Relaxed surfaces of AuIn17Sb6S36 (Pm)

Miller indices refer to the conventional cell with roughly a = 10.6 Å, b = 11.5 Å, c = 12.5 Å, beta = 115.2°. A slab's termination, or an adsorbate's site, needn't be the most stable one. Unless it was free, the lattice is the bulk crystal's, which may come from another functional.

A (101) slab (2 Au, 34 In, 72 S and 12 Sb atoms), relaxed in r2SCAN with the first 33 atoms held:
120
Lattice="11.5622 0 0 0 19.6828 0 0 0 27.311" pbc="T T F"
In 0 16.864 11.651
In 3.84 16.917 11.756
In 7.722 16.917 11.756
In 3.85 10.702 12.481
In 7.712 10.702 12.481
In 0 10.775 12.658
In 3.84 3.546 12.979
In 7.722 3.546 12.979
Au 0 3.577 13.315
S 5.781 5.172 13.448
S 1.75 1.931 13.467
S 9.812 1.931 13.467
S 1.839 5.114 13.493
S 9.723 5.114 13.493
S 5.781 11.973 13.5
S 0 15.102 13.456
S 3.851 15.06 13.516
S 7.711 15.06 13.516
S 5.781 1.839 13.58
S 3.811 8.445 13.56
S 7.751 8.445 13.56
S 0 8.465 13.572
S 1.982 12.006 13.575
S 9.58 12.006 13.575
S 1.937 17.945 13.796
S 5.781 17.939 13.795
S 9.625 17.945 13.796
Sb 1.911 15.82 15.15
Sb 9.651 15.82 15.15
Sb 5.781 15.84 15.166
Sb 0 19.412 15.255
Sb 3.837 19.382 15.27
Sb 7.725 19.382 15.27
S 4.056 4.293 7.138
S 7.507 4.293 7.138
S 1.847 6.903 7.435
S 9.715 6.903 7.435
Sb 0 8.084 8.701
Sb 2.279 4.791 8.779
Sb 9.284 4.791 8.779
Sb 5.781 4.335 8.865
Sb 3.776 8.319 8.964
Sb 7.786 8.319 8.964
S 0 2.588 10.011
S 3.8 6.216 10.26
S 7.762 6.216 10.26
S 3.885 12.28 10.417
S 7.677 12.28 10.417
S 3.864 2.834 10.519
S 7.699 2.834 10.519
S 0 6.389 10.484
S 2.13 9.277 10.453
S 9.432 9.277 10.453
S 0 12.177 10.505
S 1.964 15.75 10.453
S 5.781 15.848 10.497
S 9.599 15.75 10.453
S 5.781 9.004 10.573
S 0 19.023 10.568
S 3.794 19.194 10.683
S 7.768 19.194 10.683
In 1.775 1.122 11.025
In 9.787 1.122 11.025
In 5.781 0.953 11.247
In 1.941 13.482 11.48
In 5.781 13.542 11.474
In 9.621 13.482 11.48
In 1.856 7.331 12.232
In 9.706 7.331 12.232
In 5.781 7.415 12.55
S 5.781 7.04 16.169
S 0 13.13 16.406
S 3.835 17.323 16.627
S 7.727 17.323 16.627
S 0 17.352 16.664
S 1.931 0.596 16.839
S 9.631 0.596 16.839
S 5.781 0.577 16.85
S 1.996 7.127 17.019
S 9.566 7.127 17.019
S 3.817 13.862 17.023
S 7.745 13.862 17.023
S 0 3.568 17.3
S 3.838 10.588 17.31
S 7.724 10.588 17.31
S 3.785 3.884 17.367
S 7.777 3.884 17.367
In 4.136 8.181 17.65
In 7.426 8.181 17.65
In 5.781 12.248 17.724
In 1.805 12.137 17.786
In 9.757 12.137 17.786
In 5.781 5.151 18.22
In 0 8.13 18.206
In 1.725 5.011 18.469
In 9.837 5.011 18.469
In 1.887 18.524 18.657
In 9.675 18.524 18.657
In 5.781 18.562 18.715
S 0 10.45 18.75
In 3.877 2.323 19.379
In 7.685 2.323 19.379
In 3.852 14.67 19.415
In 7.71 14.67 19.415
In 0 2.259 19.487
S 5.781 7.387 19.509
Au 0 14.844 19.794
S 5.781 16.351 19.789
S 0 6.346 19.91
S 1.874 16.344 19.851
S 9.689 16.344 19.851
S 3.827 19.596 19.949
S 7.735 19.596 19.949
S 0 19.553 20.015
S 5.781 13.012 20.113
S 1.751 13.233 20.094
S 9.811 13.233 20.094
S 5.781 3.518 20.405
S 1.958 3.397 20.521
S 9.604 3.397 20.521

A (101) slab (2 Au, 34 In, 72 S and 12 Sb atoms), relaxed in r2SCAN with the first 34 atoms held:
120
Lattice="11.5622 0 0 0 19.6828 0 0 0 26.9422" pbc="T T F"
Au 0 12.269 11.576
S 0 4.111 11.716
S 1.75 10.623 11.728
S 9.812 10.623 11.728
S 5.781 13.864 11.709
S 1.982 1.015 11.835
S 5.781 0.982 11.761
S 9.58 1.015 11.835
S 3.851 4.069 11.776
S 7.711 4.069 11.776
S 5.781 10.531 11.841
S 1.839 13.806 11.754
S 9.723 13.806 11.754
S 5.781 6.948 12.056
S 1.937 6.954 12.056
S 9.625 6.954 12.056
Sb 1.911 4.829 13.411
Sb 5.781 4.849 13.427
Sb 9.651 4.829 13.411
Sb 0 8.422 13.516
Sb 3.837 8.391 13.531
Sb 7.725 8.391 13.531
S 0 2.688 14.792
S 3.839 6.339 14.94
S 7.723 6.339 14.94
S 0 6.354 14.951
S 3.847 12.259 14.999
S 7.715 12.259 14.999
S 0 12.218 15.117
S 3.872 2.829 15.158
S 7.69 2.829 15.158
S 1.933 9.244 15.169
S 5.781 9.224 15.195
S 9.629 9.244 15.169
Sb 0 16.686 6.891
Sb 3.848 16.717 6.899
Sb 7.715 16.717 6.899
S 1.91 17.985 7.882
S 5.781 17.964 7.938
S 9.652 17.985 7.882
S 0 11.304 8.251
S 0 14.891 8.492
S 3.833 14.918 8.478
S 7.729 14.918 8.478
S 3.847 1.2 8.668
S 7.715 1.2 8.668
S 1.966 4.732 8.704
S 9.596 4.732 8.704
S 0 1.19 8.752
S 5.781 4.784 8.76
S 3.882 11.504 8.77
S 7.681 11.504 8.77
S 0 8.068 8.952
S 3.816 8.181 9.023
S 7.747 8.181 9.023
In 1.824 9.931 9.214
In 9.738 9.931 9.214
In 5.781 9.813 9.402
In 1.938 2.498 9.718
In 5.781 2.498 9.667
In 9.625 2.498 9.718
In 0 5.865 9.905
In 3.837 5.93 10.004
In 7.726 5.93 10.004
In 5.781 15.798 10.143
In 1.891 15.766 10.158
In 9.671 15.766 10.158
In 3.85 19.458 10.775
In 7.712 19.458 10.775
In 0 19.518 10.914
In 3.847 12.199 11.173
In 7.715 12.199 11.173
S 0 17.117 11.298
S 3.836 17.082 11.275
S 7.727 17.082 11.275
S 0 19.056 15.404
S 3.816 19.168 15.443
S 7.746 19.168 15.443
In 1.827 1.189 15.732
In 9.735 1.189 15.732
S 1.928 15.832 15.742
S 5.781 15.843 15.722
S 9.634 15.832 15.742
In 5.781 1.092 15.871
In 5.781 13.43 16.027
In 1.94 13.432 16.077
In 9.622 13.432 16.077
In 1.888 7.329 16.885
In 9.674 7.329 16.885
In 0 17.104 16.93
In 3.851 17.131 16.883
In 7.711 17.131 16.883
In 5.781 7.377 16.951
In 3.85 10.679 17.08
In 7.712 10.679 17.08
In 0 10.752 17.243
In 3.843 3.513 17.592
In 7.719 3.513 17.592
Au 0 3.633 17.957
S 5.781 5.182 18.048
S 1.862 5.151 18.117
S 9.7 5.151 18.117
S 5.781 11.975 18.109
S 1.733 1.986 18.16
S 9.829 1.986 18.16
S 0 8.483 18.195
S 3.815 8.458 18.18
S 7.748 8.458 18.18
S 1.978 12.014 18.183
S 9.585 12.014 18.183
S 5.781 1.862 18.266
S 1.95 17.989 18.598
S 5.781 17.976 18.566
S 9.612 17.989 18.598
S 3.863 14.905 19.109
S 7.699 14.905 19.109
S 0 14.958 19.053
Sb 1.939 16.161 20.139
Sb 5.781 16.167 20.136
Sb 9.623 16.161 20.139

A (111) slab (2 Au, 34 In, 72 S and 12 Sb atoms), relaxed in r2SCAN with the first 57 atoms held:
120
Lattice="15.7957 0 0 -4.9646 16.4348 0 0 0 28.7918" pbc="T T F"
S 5.636 15.165 11.612
In 9.295 0.908 11.702
In 13.099 3.174 12.022
Sb 3.087 3.772 12.002
S 1.878 6.354 12.394
S 5.117 11.309 12.449
S -0.567 14.752 12.434
S 9.898 6.199 12.452
In 3.965 13.541 12.468
S 7.61 3.314 12.65
S -0.117 3.466 12.601
In 0.575 12.525 12.585
S 13.737 0.753 12.733
Sb 6.417 5.82 13.028
Au 12.146 6.69 13.161
In 0.216 8.641 13.156
S 2.635 16.35 13.284
S -1.063 10.839 13.386
S 8.437 13.378 13.493
S 4.784 7.894 13.552
In 7.128 15.563 13.641
Sb 5.916 1.885 13.849
In 0.076 1.249 14.053
S 12.46 4.511 14.136
S -1.529 7.133 14.202
S 4.721 4.481 14.262
S 7.949 9.443 14.31
In 3.424 10.561 14.282
In 6.8 11.672 14.273
S 2.335 12.84 14.342
S 2.678 1.624 14.438
S 10.446 1.445 14.514
S -4.157 15.298 14.617
In -0.721 4.722 14.713
Sb 9.249 3.99 14.861
In 3.067 6.826 15.094
S 1.72 8.98 15.209
S 5.407 14.473 15.189
S 11.225 11.482 15.285
S 7.623 6.047 15.381
In 9.97 13.69 15.509
Sb 8.714 0.041 15.689
In -1.9 15.812 15.809
S 0.617 15.975 15.98
S 7.535 2.644 16.12
S 1.406 5.267 16.059
In 6.251 8.698 16.14
S 5.128 10.96 16.104
S -0.481 2.519 16.174
In 9.594 9.831 16.168
S 10.695 7.584 16.265
S 8.292 16.02 16.363
In 2.12 2.849 16.581
Sb 12.035 2.118 16.721
In 5.918 4.883 16.904
S 4.603 7.08 17.105
S 10.452 4.182 17.241
S 5.407 6.593 7.42
S 4.769 2.506 7.846
In 3.973 4.905 8.449
S 9.989 7.053 8.749
In 7.406 6.648 8.848
S -0.963 15.227 8.843
S 2.093 6.96 8.926
S 8.182 4.283 9.15
In 3.151 1.155 9.372
Sb 0.561 9.734 9.461
In 6.547 2.553 9.619
S 2.05 3.638 9.589
S 7.726 0.376 9.681
S -1.041 11.489 9.744
In 10.52 4.934 10.23
S 13.026 4.975 10.296
Sb 0.336 5.861 10.306
In 0.944 15.255 10.436
S -0.904 8.112 10.564
S 1.285 0.338 10.718
S 7.159 8.331 10.663
S 2.204 13.112 10.676
S 10.929 2.448 10.805
In -2.578 14.588 10.841
S 4.811 5.252 10.892
In 9.581 8.202 10.946
Sb 3.597 7.703 11.053
S 11.65 12.779 11.223
S 4.818 1.852 11.392
In -2.711 10.859 11.506
S 1.959 9.781 11.606
S 11.58 8.936 12.303
S -1.395 13.33 16.675
S 8.176 12.59 17.07
In -2.891 11.399 17.191
S -1.502 9.46 17.501
Sb 6.552 14.608 17.624
In 0.657 14.287 17.737
S 10.286 0.719 17.853
In 12.707 7.689 17.861
S 2.548 0.693 18.032
S 4.19 3.462 18.025
S 7.907 9.224 18.004
S 13.855 5.531 18.072
S 11.031 14.198 18.173
In 9.189 7.095 18.261
S 3.052 14.076 18.251
Sb 9.752 16.424 18.493
Au 4.752 1.28 18.763
In 8.624 3.333 18.851
S 11.108 10.766 18.853
S 7.402 5.486 18.956
S 13.081 2.241 19.171
Sb 9.565 12.556 19.225
In 11.961 4.75 19.392
S 6.875 1.801 19.751
S 8.04 15.339 19.841
S 11.091 7.115 19.865
S 0.124 15.602 19.854
In 2.755 15.852 19.934
In 11.154 1.027 20.293
S 10.267 3.408 20.786
S 4.709 15.899 21.42
